Relaxed crystal structures

CsSrCl3 (Cmcm), relaxed in r2SCAN+rVV10:
{"group": "Cmcm", "cell": {"a": 4.32, "b": 13.987, "c": 10.988}, "sites": [["Cs", "4c", 0, 0.2522, 0.25], ["Sr", "4a", 0, 0, 0], ["Cl", "4c", 0, 0.9457, 0.25], ["Cl", "8f", 0, 0.6343, 0.0435]]}

CsSr2Cl5 (Imm2), relaxed in r2SCAN+rVV10:
{"group": "Imm2", "cell": {"a": 4.582, "b": 16.296, "c": 7.225}, "sites": [["Cs", "2a", 0, 0, 0], ["Sr", "4d", 0, 0.32, -0.048], ["Cl", "4d", 0, 0.1787, 0.2045], ["Cl", "4d", 0, 0.1602, 0.7053], ["Cl", "2b", 0, 0.5, 0.8785]]}

CsSr2Cl5 (I-4m2), relaxed in r2SCAN+rVV10:
{"group": "I-4m2", "cell": {"a": 5.124, "c": 22.193}, "sites": [["Cs", "2a", 0, 0, 0], ["Sr", "4e", 0, 0, 0.3375], ["Cl", "2c", 0, 0.5, 0.25], ["Cl", "4f", 0, 0.5, 0.0964], ["Cl", "4f", 0, 0.5, 0.8817]]}

CsSr2Cl5 (P4/mmm), relaxed in r2SCAN+rVV10:
{"group": "P4/mmm", "cell": {"a": 5.397, "c": 11.857}, "sites": [["Cs", "1a", 0, 0, 0], ["Sr", "2h", 0.5, 0.5, 0.2668], ["Cl", "4i", 0, 0.5, 0.186], ["Cl", "1d", 0.5, 0.5, 0.5]]}

CsSrCl3 (Imma), relaxed in r2SCAN+rVV10:
{"group": "Imma", "cell": {"a": 7.812, "b": 11.075, "c": 8.045}, "sites": [["Cs", "4e", 0, 0.25, 0.508], ["Sr", "4a", 0, 0, 0], ["Cl", "4e", 0, 0.25, 0.0796], ["Cl", "8g", 0.25, 0.956, 0.25]]}

CsSrCl3 (R-3c), relaxed in r2SCAN+rVV10:
{"group": "R-3c", "cell": {"a": 8.003, "c": 18.842}, "sites": [["Cs", "6a", 0, 0, 0.25], ["Sr", "6b", 0, 0, 0], ["Cl", "18e", 0.4356, 0, 0.25]]}
